Relaxed structures: I4/mmm Ba2ZrO4(001) on I-42d ZnSnAs2(100)

4 cells of Ba2ZrO4(001) on 1 of ZnSnAs2(100), with [1-10] along [010]; the film is strained by −1.0% and −1.1% in the plane and +0.9% along its normal. The learned potential PET-MAD placed the film on the substrate, for up to three pairs of terminations. DFT then relaxed up to 6 Å on each side of the interface, with the rest of the substrate held and the rest of the film rigid, and the same atoms of each slab alone.

The interface (32 As, 24 Ba, 48 O, 16 Sn, 16 Zn and 12 Zr atoms), relaxed in r2SCAN+rVV10:
148
Lattice="5.8506 0 0 0 11.709 0 0 0 57.6" pbc="T T F"
Sn 5.369 6.289 7.246
Zn 5.843 0.044 8.905
As 1.626 1.674 9.026
As 4.205 10.082 9.047
As 4.992 4.964 9.444
As 0.973 6.69 9.424
Zn 0.171 2.835 10.625
Sn 2.871 0.051 10.655
Zn 3.015 5.795 10.718
Sn 5.757 8.783 10.737
As 1.502 4.369 12.034
As 4.541 1.495 12.126
As 4.187 7.327 12.225
As 1.461 10.225 12.295
Zn 0 0 13.626
Sn 2.925 2.927 13.626
Sn 0 5.854 13.626
Zn 2.925 8.782 13.626
As 4.388 10.245 14.951
As 1.325 1.464 15.089
As 1.6 7.318 15.089
As 4.388 4.391 15.226
Sn 2.925 0 16.552
Zn 0 2.927 16.552
Zn 2.925 5.854 16.552
Sn 0 8.782 16.552
As 1.463 4.391 17.877
As 4.526 1.464 18.014
As 4.25 7.318 18.014
As 1.463 10.245 18.152
Zn 0 0 19.477
Sn 2.925 2.927 19.477
Sn 0 5.854 19.477
Zn 2.925 8.782 19.477
As 4.388 10.245 20.802
As 1.325 1.464 20.94
As 1.6 7.318 20.94
As 4.388 4.391 21.077
Sn 2.925 0 22.402
Zn 0 2.927 22.402
Zn 2.925 5.854 22.402
Sn 0 8.782 22.402
As 1.463 4.391 23.727
As 4.526 1.464 23.865
As 4.25 7.318 23.865
As 1.463 10.245 24.002
Zn 0 0 25.328
Sn 2.925 2.927 25.328
Sn 0 5.854 25.328
Zn 2.925 8.782 25.328
As 4.42 10.211 26.584
As 1.321 1.476 26.782
As 1.608 7.312 26.785
As 4.363 4.403 26.942
Sn 2.942 11.652 28.139
Zn 0.039 2.975 28.245
Sn 5.8 8.729 28.229
Zn 2.907 5.889 28.311
As 4.635 1.24 29.739
As 1.173 4.659 29.756
As 4.483 7.141 29.794
As 1.316 10.405 29.774
Sn 2.856 2.937 30.366
Zn 2.907 8.757 30.607
O 2.924 2.922 32.429
Ba 5.768 8.721 32.647
O 2.862 8.752 32.594
Ba 5.768 2.969 32.684
Ba 2.88 5.845 32.67
O 5.566 11.359 32.741
Ba 2.903 11.601 32.668
O 5.527 5.616 32.768
O 1.307 1.451 34.535
O 1.303 7.29 34.638
O 4.209 1.323 34.689
O 1.439 4.349 34.687
Zr 5.745 5.769 34.739
Zr 5.754 11.616 34.702
Zr 2.825 2.834 34.807
O 4.332 4.202 34.846
O 4.213 7.175 34.791
Zr 2.826 8.701 34.79
O 1.438 10.219 34.786
O 4.327 10.082 34.892
O 2.733 2.746 36.844
Ba 5.756 2.806 36.756
Ba 2.811 5.782 36.756
Ba 5.763 8.677 36.754
Ba 2.827 11.601 36.755
O 5.78 0.006 36.894
O 5.794 5.763 36.911
O 2.735 8.612 36.885
O 5.742 2.822 39.392
O 2.817 5.749 39.392
O 5.742 8.677 39.392
O 2.817 11.604 39.392
Ba 2.817 2.825 39.517
Ba 5.743 5.752 39.517
Ba 2.817 8.679 39.517
Ba 5.743 11.606 39.517
O 1.353 1.358 41.522
O 4.279 1.361 41.523
Zr 5.742 2.824 41.523
O 1.354 4.288 41.523
O 4.278 4.286 41.522
Zr 2.817 5.751 41.523
O 1.353 7.213 41.522
O 4.279 7.215 41.523
Zr 5.742 8.678 41.523
O 1.354 10.142 41.523
O 4.278 10.14 41.522
Zr 2.817 11.605 41.523
Ba 2.817 2.825 43.528
Ba 5.743 5.752 43.528
Ba 2.817 8.679 43.528
Ba 5.743 11.606 43.528
O 5.743 2.824 43.653
O 2.817 5.751 43.653
O 5.743 8.678 43.653
O 2.817 11.606 43.653
O 2.814 2.826 46.143
O 5.739 5.753 46.143
O 2.814 8.68 46.143
O 5.739 11.608 46.143
Ba 5.742 2.826 46.273
Ba 2.816 5.753 46.273
Ba 5.742 8.681 46.273
Ba 2.816 11.608 46.273
O 1.351 1.361 48.298
O 4.272 1.356 48.295
Zr 2.816 2.825 48.301
O 1.347 4.283 48.295
O 4.277 4.288 48.298
Zr 5.741 5.752 48.301
O 1.351 7.216 48.298
O 4.272 7.21 48.295
Zr 2.816 8.679 48.301
O 1.347 10.138 48.295
O 4.277 10.143 48.298
Zr 5.741 11.606 48.301
Ba 5.748 2.828 50.273
Ba 2.823 5.755 50.273
Ba 5.748 8.682 50.273
Ba 2.823 11.61 50.273
O 2.811 2.822 50.378
O 5.737 5.749 50.378
O 2.811 8.676 50.378
O 5.737 11.604 50.378

The strained slab of I4/mmm Ba2ZrO4(001) alone (24 Ba, 48 O and 12 Zr atoms), relaxed in r2SCAN+rVV10:
84
Lattice="5.8506 0 0 0 11.709 0 0 0 32" pbc="T T F"
O 2.901 2.876 7.135
O 5.667 5.692 7.134
O 2.902 8.73 7.134
O 5.667 11.548 7.134
Ba 5.701 2.873 7.208
Ba 2.839 5.753 7.21
Ba 5.701 8.726 7.207
Ba 2.839 11.61 7.209
O 1.19 1.531 9.149
O 1.19 7.386 9.148
O 4.115 1.205 9.219
Zr 2.815 2.833 9.209
O 1.517 4.458 9.196
Zr 5.741 5.761 9.209
O 4.115 7.06 9.22
Zr 2.815 8.688 9.208
O 1.516 10.313 9.196
Zr 5.741 11.616 9.209
O 4.44 4.133 9.268
O 4.44 9.988 9.267
Ba 5.755 2.817 11.258
Ba 2.817 5.752 11.257
Ba 5.755 8.672 11.257
Ba 2.817 11.607 11.257
O 2.779 2.81 11.359
O 5.775 5.785 11.36
O 2.779 8.666 11.359
O 5.775 11.64 11.359
O 5.746 2.823 13.882
O 2.82 5.75 13.882
O 5.746 8.678 13.882
O 2.82 11.605 13.882
Ba 2.821 2.825 14.007
Ba 5.746 5.753 14.007
Ba 2.821 8.68 14.007
Ba 5.746 11.607 14.007
O 1.356 1.359 16.012
O 4.282 1.362 16.013
Zr 5.746 2.825 16.013
O 1.357 4.289 16.013
O 4.281 4.287 16.012
Zr 2.82 5.752 16.013
O 1.356 7.214 16.012
O 4.282 7.216 16.013
Zr 5.746 8.679 16.013
O 1.357 10.143 16.013
O 4.281 10.141 16.012
Zr 2.82 11.606 16.013
Ba 2.821 2.826 18.018
Ba 5.746 5.753 18.018
Ba 2.821 8.68 18.018
Ba 5.746 11.607 18.018
O 5.746 2.825 18.143
O 2.821 5.752 18.143
O 5.746 8.679 18.143
O 2.821 11.607 18.143
O 2.817 2.827 20.633
O 5.742 5.754 20.633
O 2.817 8.681 20.633
O 5.742 11.609 20.633
Ba 5.745 2.827 20.764
Ba 2.82 5.754 20.764
Ba 5.745 8.681 20.764
Ba 2.82 11.609 20.764
O 1.355 1.362 22.789
O 4.276 1.357 22.785
Zr 2.819 2.826 22.791
O 1.35 4.284 22.785
O 4.28 4.289 22.789
Zr 5.744 5.753 22.791
O 1.355 7.217 22.789
O 4.276 7.211 22.785
Zr 2.819 8.68 22.791
O 1.35 10.139 22.785
O 4.28 10.144 22.789
Zr 5.744 11.607 22.791
Ba 5.752 2.829 24.764
Ba 2.826 5.756 24.764
Ba 5.752 8.683 24.764
Ba 2.826 11.611 24.764
O 2.815 2.823 24.868
O 5.74 5.75 24.868
O 2.815 8.677 24.868
O 5.74 11.605 24.868

The interface (32 As, 24 Ba, 48 O, 16 Sn, 16 Zn and 12 Zr atoms), relaxed in r2SCAN+rVV10:
148
Lattice="5.8506 0 0 0 11.709 0 0 0 56" pbc="T T F"
As 1.032 0.709 6.523
As 5.17 10.6 6.549
Sn 0.461 8.628 8.084
Sn 3.039 11.505 8.068
Zn 0.359 2.326 8.217
Zn 2.297 6.576 8.494
As 1.407 4.38 9.249
As 4.326 7.476 9.476
As 4.421 1.465 9.555
As 1.544 10.243 9.822
Sn 5.789 5.855 10.939
Zn 5.836 0.019 10.986
Sn 2.889 2.984 10.98
Zn 2.964 8.775 11.052
As 4.388 10.245 12.313
As 1.325 1.464 12.451
As 1.6 7.318 12.451
As 4.388 4.391 12.589
Sn 2.925 0 13.914
Zn 0 2.927 13.914
Zn 2.925 5.854 13.914
Sn 0 8.782 13.914
As 1.463 4.391 15.239
As 4.526 1.464 15.376
As 4.25 7.318 15.376
As 1.463 10.245 15.514
Zn 0 0 16.839
Sn 2.925 2.927 16.839
Sn 0 5.854 16.839
Zn 2.925 8.782 16.839
As 4.388 10.245 18.164
As 1.325 1.464 18.302
As 1.6 7.318 18.302
As 4.388 4.391 18.439
Sn 2.925 0 19.764
Zn 0 2.927 19.764
Zn 2.925 5.854 19.764
Sn 0 8.782 19.764
As 1.463 4.391 21.089
As 4.526 1.464 21.227
As 4.25 7.318 21.227
As 1.463 10.245 21.365
Zn 0 0 22.69
Sn 2.925 2.927 22.69
Sn 0 5.854 22.69
Zn 2.925 8.782 22.69
As 4.388 10.245 24.015
As 1.325 1.464 24.152
As 1.6 7.318 24.152
As 4.388 4.391 24.29
Sn 2.991 0.055 25.605
Zn 2.94 5.826 25.616
Sn 0.014 8.807 25.579
Zn 5.831 2.966 25.66
As 1.565 4.322 26.957
As 4.339 7.322 27.076
As 4.284 1.647 27.172
As 1.4 10.36 27.201
Zn 0.47 0.747 27.976
Zn 2.749 8.706 28.228
Sn 0.28 5.961 28.492
Sn 2.261 2.473 28.818
As 4.79 4.191 29.893
As 2.23 7.115 29.971
Ba 4.789 1.403 31.655
O 4.846 4.613 31.72
O 1.556 7.609 31.65
Ba 1.792 10.394 31.662
O 1.583 1.338 31.844
Ba 1.806 4.331 31.751
Ba 4.803 7.464 31.801
O 4.884 10.42 31.797
O 3.29 2.993 33.696
O 3.23 5.931 33.696
O 3.288 8.824 33.725
Zr 1.792 1.522 33.836
O 0.315 5.978 33.837
Zr 4.738 10.335 33.838
O 3.238 0.048 33.868
O 0.356 3.05 33.866
Zr 4.725 4.475 33.867
Zr 1.81 7.406 33.907
O 0.367 8.873 33.906
O 0.305 0.098 34.078
Ba 4.697 1.532 35.842
Ba 1.804 4.421 35.836
Ba 4.721 7.442 35.849
O 4.647 4.496 35.933
Ba 1.821 10.35 35.851
O 1.884 1.642 36.014
O 1.875 7.382 35.952
O 4.619 10.223 36.012
O 4.714 1.53 38.484
O 1.788 4.458 38.484
O 4.714 7.385 38.484
O 1.788 10.312 38.484
Ba 1.788 1.533 38.608
Ba 4.714 4.46 38.608
Ba 1.788 7.388 38.608
Ba 4.714 10.315 38.608
O 0.324 0.067 40.614
O 3.25 0.069 40.614
Zr 4.714 1.532 40.614
O 0.325 2.996 40.614
O 3.249 2.994 40.614
Zr 1.788 4.459 40.614
O 0.324 5.921 40.614
O 3.25 5.924 40.614
Zr 4.714 7.386 40.614
O 3.249 8.849 40.614
O 0.325 8.851 40.614
Zr 1.788 10.314 40.614
Ba 1.789 1.533 42.62
Ba 4.714 4.46 42.62
Ba 1.789 7.388 42.62
Ba 4.714 10.315 42.62
O 4.714 1.532 42.745
O 1.789 4.46 42.745
O 4.714 7.387 42.745
O 1.789 10.314 42.745
O 1.785 1.534 45.234
O 4.71 4.462 45.234
O 1.785 7.389 45.234
O 4.71 10.316 45.234
Ba 4.713 1.535 45.365
Ba 1.788 4.462 45.365
Ba 4.713 7.389 45.365
Ba 1.788 10.316 45.365
O 0.323 0.07 47.39
O 3.244 0.064 47.386
Zr 1.787 1.533 47.393
O 0.318 2.992 47.386
O 3.248 2.997 47.39
Zr 4.712 4.46 47.393
O 0.323 5.924 47.39
O 3.244 5.919 47.386
Zr 1.787 7.388 47.393
O 0.318 8.846 47.386
O 3.248 8.851 47.39
Zr 4.712 10.315 47.393
Ba 4.72 1.536 49.365
Ba 1.794 4.464 49.365
Ba 4.72 7.391 49.365
Ba 1.794 10.318 49.365
O 1.783 1.53 49.469
O 4.708 4.458 49.469
O 1.783 7.385 49.469
O 4.708 10.312 49.469
